Relaxed structures: Pna21 ZnSiN2(100) on P63/mmc AgAlO2(11-20)

2 cells of ZnSiN2(100) on 1 of AgAlO2(11-20), with [001] along [1-100]; the film is strained by −1.0% and −2.1% in the plane and +1.1% along its normal. The learned potential PET-MAD placed the film on the substrate, for up to three pairs of terminations. DFT then relaxed up to 6 Å on each side of the interface, with the rest of the substrate held and the rest of the film rigid, and the same atoms of each slab alone.

The interface (26 Ag, 26 Al, 56 N, 52 O, 28 Si and 28 Zn atoms), relaxed in r2SCAN+rVV10:
216
Lattice="4.9696 0 0 0 12.2236 0 0 0 50.4" pbc="T T F"
Ag 3.475 3.053 7.227
Ag 1.503 9.163 7.228
O 3.514 0.934 7.289
O 3.511 5.17 7.294
O 1.46 7.045 7.29
O 1.459 11.281 7.296
Al 0.001 6.108 7.592
Al 0.001 12.221 7.593
Al 2.485 6.11 8.648
Al 2.485 12.222 8.647
Ag 0.902 3.055 8.724
Ag 4.072 9.167 8.723
O 0.892 0.98 8.81
O 0.891 5.129 8.811
O 4.079 7.09 8.809
O 4.079 11.242 8.812
O 3.331 0.947 10.192
Ag 3.35 3.056 10.174
O 3.33 5.163 10.194
O 1.64 7.058 10.192
Ag 1.623 9.167 10.174
O 1.639 11.276 10.193
Al 4.969 0 10.268
Al 4.969 6.112 10.268
Al 2.484 0.001 11.621
Ag 0.843 3.057 11.629
Al 2.485 6.112 11.621
Ag 4.129 9.168 11.629
O 0.833 0.955 11.656
O 0.832 5.155 11.656
O 4.137 7.067 11.657
O 4.136 11.268 11.657
Al 0 0 13.076
O 3.313 0.954 13.076
Ag 3.313 3.056 13.076
O 3.313 5.158 13.076
Al 0 6.112 13.076
O 1.657 7.065 13.076
Ag 1.657 9.168 13.076
O 1.657 11.27 13.076
Al 2.485 0 14.51
O 0.828 0.954 14.51
Ag 0.828 3.056 14.51
O 0.828 5.158 14.51
Al 2.485 6.112 14.51
O 4.141 7.065 14.51
Ag 4.141 9.168 14.51
O 4.141 11.27 14.51
Al 0 0 15.945
O 3.313 0.954 15.945
Ag 3.313 3.056 15.945
O 3.313 5.158 15.945
Al 0 6.112 15.945
O 1.657 7.065 15.945
Ag 1.657 9.168 15.945
O 1.657 11.27 15.945
Al 2.485 0 17.38
O 0.828 0.954 17.38
Ag 0.828 3.056 17.38
O 0.828 5.158 17.38
Al 2.485 6.112 17.38
O 4.141 7.065 17.38
Ag 4.141 9.168 17.38
O 4.141 11.27 17.38
Al 0 0 18.814
O 3.313 0.954 18.814
Ag 3.313 3.056 18.814
O 3.313 5.158 18.814
Al 0 6.112 18.814
O 1.657 7.065 18.814
Ag 1.657 9.168 18.814
O 1.657 11.27 18.814
Al 2.521 0.035 20.25
O 0.868 0.982 20.214
O 4.101 7.088 20.223
Ag 0.844 3.08 20.285
O 0.789 5.176 20.287
Al 2.449 6.138 20.255
Ag 4.126 9.19 20.258
O 4.18 11.29 20.28
O 3.4 1.053 21.574
O 1.571 7.156 21.576
Ag 1.617 9.273 21.619
Al 0.073 0.104 21.667
Ag 3.359 3.164 21.72
Al 4.898 6.208 21.68
O 3.241 5.277 21.784
O 1.727 11.391 21.763
Al 2.614 0.308 23.118
O 0.963 1.164 23.067
Al 2.355 6.414 23.13
O 4.002 7.262 23.08
Ag 0.942 3.285 23.238
O 0.713 5.39 23.237
Ag 4.026 9.385 23.169
O 4.257 11.489 23.205
O 3.502 1.43 24.216
O 1.478 7.571 24.204
Ag 1.502 9.649 24.303
Al 4.961 0.45 24.438
Ag 3.476 3.515 24.539
Al 4.963 6.595 24.47
O 1.971 11.697 24.732
O 2.98 5.645 24.856
N 4.966 2.848 26.245
N 0.02 8.944 26.232
N 0.187 0.099 26.328
Si 2.164 5.972 26.326
N 0.405 6.168 26.295
Si 1.917 12.08 26.371
Zn 1.873 2.93 26.496
Zn 1.944 8.97 26.638
N 2.71 1.235 27.028
Si 4.438 1.487 27.111
N 2.869 7.328 27.078
Si 4.591 7.573 27.119
Zn 4.455 10.573 27.123
Zn 4.561 4.509 27.176
N 2.455 10.76 27.344
N 2.528 4.626 27.352
N 4.94 1.525 28.806
N 0.053 7.631 28.826
Zn 1.988 1.375 28.947
Si 2.027 4.46 29.021
Zn 2.059 7.467 28.971
Si 2.006 10.582 29.027
N 0.306 4.307 29.093
N 0.285 10.425 29.074
N 2.775 3.062 29.69
N 2.788 9.186 29.68
Si 4.505 2.913 29.77
Si 4.521 9.027 29.765
Zn 4.521 5.981 29.856
Zn 4.498 12.094 29.851
N 2.517 5.813 29.991
N 2.492 11.94 29.983
N 0.011 2.773 31.45
N 0.011 8.885 31.45
Zn 2.024 2.937 31.579
Zn 2.024 9.049 31.579
N 0.297 0.015 31.729
Si 2.022 5.976 31.651
N 0.297 6.127 31.729
Si 2.022 12.088 31.651
N 2.78 1.252 32.338
N 2.78 7.363 32.338
Si 4.506 1.401 32.418
Si 4.506 7.513 32.418
Zn 4.509 4.444 32.491
Zn 4.509 10.556 32.491
N 2.498 4.607 32.622
N 2.498 10.719 32.622
N 0.012 1.549 34.091
N 0.012 7.66 34.091
Zn 2.025 1.386 34.221
Zn 2.025 7.498 34.221
Si 2.022 4.456 34.294
Si 2.022 10.568 34.294
N 0.296 4.306 34.372
N 0.296 10.418 34.372
N 2.782 3.071 34.984
N 2.782 9.183 34.984
Si 4.508 2.92 35.062
Zn 4.509 5.989 35.134
Si 4.508 9.031 35.062
Zn 4.509 12.101 35.134
N 2.495 5.827 35.263
N 2.495 11.939 35.263
N 0.011 2.773 36.736
N 0.011 8.885 36.736
Zn 2.024 2.937 36.864
Si 2.022 5.976 36.936
Zn 2.024 9.049 36.864
Si 2.022 12.088 36.936
N 0.297 0.015 37.015
N 0.297 6.127 37.015
N 2.78 1.252 37.624
N 2.78 7.363 37.624
Si 4.506 1.401 37.704
Si 4.506 7.513 37.704
Zn 4.509 4.444 37.777
Zn 4.509 10.556 37.777
N 2.498 4.607 37.907
N 2.498 10.719 37.907
N 0.021 1.548 39.379
N 0.021 7.66 39.379
Zn 2.035 1.385 39.523
Zn 2.035 7.497 39.523
N 0.305 4.307 39.648
Si 2.039 4.459 39.59
N 0.305 10.419 39.648
Si 2.039 10.571 39.59
Si 4.496 2.934 40.303
N 2.785 3.067 40.26
Zn 4.49 5.962 40.348
Si 4.496 9.046 40.303
N 2.785 9.179 40.26
Zn 4.49 12.074 40.348
N 2.483 5.84 40.551
N 2.483 11.951 40.551
N 0.043 2.769 41.995
N 0.043 8.881 41.995
Zn 2.018 2.949 42.294
Si 2.061 5.891 42.306
Zn 2.018 9.061 42.294
Si 2.061 12.003 42.306
N 0.314 6.072 42.362
N 0.314 12.184 42.362
Si 4.38 1.333 42.599
Si 4.38 7.445 42.599
N 2.778 1.24 42.882
N 2.778 7.352 42.882
Zn 4.355 4.432 42.957
Zn 4.355 10.544 42.957
N 2.499 4.55 43.191
N 2.499 10.662 43.191

The strained slab of Pna21 ZnSiN2(100) alone (56 N, 28 Si and 28 Zn atoms), relaxed in r2SCAN+rVV10:
112
Lattice="4.9696 0 0 0 12.2236 0 0 0 30.24" pbc="T T F"
N 0.016 2.839 6.599
N 0.016 8.951 6.599
Zn 1.878 2.952 6.832
Zn 1.878 9.064 6.832
N 0.296 0.032 6.9
N 0.296 6.144 6.901
Si 1.898 6.05 7.179
Si 1.898 12.162 7.179
N 2.802 1.308 7.433
N 2.802 7.42 7.433
Si 4.547 1.492 7.477
Zn 4.506 4.439 7.51
Si 4.547 7.603 7.477
Zn 4.506 10.551 7.51
N 2.524 4.617 7.8
N 2.524 10.729 7.8
N 4.964 1.542 9.24
N 4.964 7.654 9.241
Zn 1.999 1.414 9.442
Zn 1.999 7.526 9.442
N 0.298 4.31 9.536
Si 2.008 4.445 9.489
N 0.298 10.422 9.536
Si 2.008 10.557 9.489
N 2.786 3.07 10.147
N 2.786 9.181 10.147
Si 4.519 2.918 10.206
Si 4.519 9.03 10.206
Zn 4.514 5.994 10.269
Zn 4.514 12.106 10.269
N 2.501 5.829 10.418
N 2.501 11.94 10.418
N 0.008 2.773 11.893
N 0.008 8.885 11.893
Zn 2.021 2.937 12.021
Zn 2.021 9.049 12.021
Si 2.019 5.976 12.093
Si 2.019 12.088 12.093
N 0.294 0.015 12.171
N 0.294 6.127 12.171
N 2.777 1.252 12.781
N 2.777 7.363 12.781
Si 4.503 1.401 12.861
Zn 4.506 4.445 12.934
Si 4.503 7.513 12.861
Zn 4.506 10.556 12.934
N 2.495 4.607 13.064
N 2.495 10.719 13.064
N 0.009 1.549 14.534
N 0.009 7.661 14.534
Zn 2.022 1.386 14.664
Si 2.019 4.457 14.736
Zn 2.022 7.498 14.664
Si 2.019 10.568 14.736
N 0.293 4.306 14.815
N 0.293 10.418 14.815
N 2.779 3.071 15.427
N 2.779 9.183 15.427
Si 4.505 2.92 15.504
Si 4.505 9.032 15.504
Zn 4.506 5.99 15.576
Zn 4.506 12.101 15.576
N 2.493 5.827 15.705
N 2.493 11.939 15.705
N 0.008 2.773 17.178
N 0.008 8.885 17.178
Zn 2.021 2.937 17.307
Zn 2.021 9.049 17.307
Si 2.019 5.976 17.378
Si 2.019 12.088 17.378
N 0.294 0.015 17.457
N 0.294 6.127 17.457
N 2.777 1.252 18.066
Si 4.503 1.401 18.146
N 2.777 7.363 18.066
Si 4.503 7.513 18.146
Zn 4.506 4.445 18.219
Zn 4.506 10.556 18.219
N 2.495 4.607 18.35
N 2.495 10.719 18.35
N 0.018 1.548 19.821
N 0.018 7.66 19.821
Zn 2.032 1.385 19.965
Si 2.036 4.459 20.032
Zn 2.032 7.497 19.965
Si 2.036 10.571 20.032
N 0.302 4.307 20.09
N 0.302 10.419 20.09
Si 4.493 2.934 20.745
N 2.782 3.067 20.702
Si 4.493 9.046 20.745
N 2.782 9.179 20.702
Zn 4.487 5.963 20.791
Zn 4.487 12.074 20.791
N 2.48 5.84 20.994
N 2.48 11.951 20.994
N 0.04 2.77 22.438
N 0.04 8.881 22.438
Zn 2.015 2.949 22.737
Si 2.058 5.891 22.748
Zn 2.015 9.061 22.737
Si 2.058 12.003 22.748
N 0.311 6.072 22.804
N 0.311 12.184 22.804
Si 4.377 1.334 23.041
Si 4.377 7.446 23.041
N 2.775 1.24 23.324
N 2.775 7.352 23.324
Zn 4.352 4.432 23.399
Zn 4.352 10.544 23.399
N 2.496 4.55 23.634
N 2.496 10.662 23.634
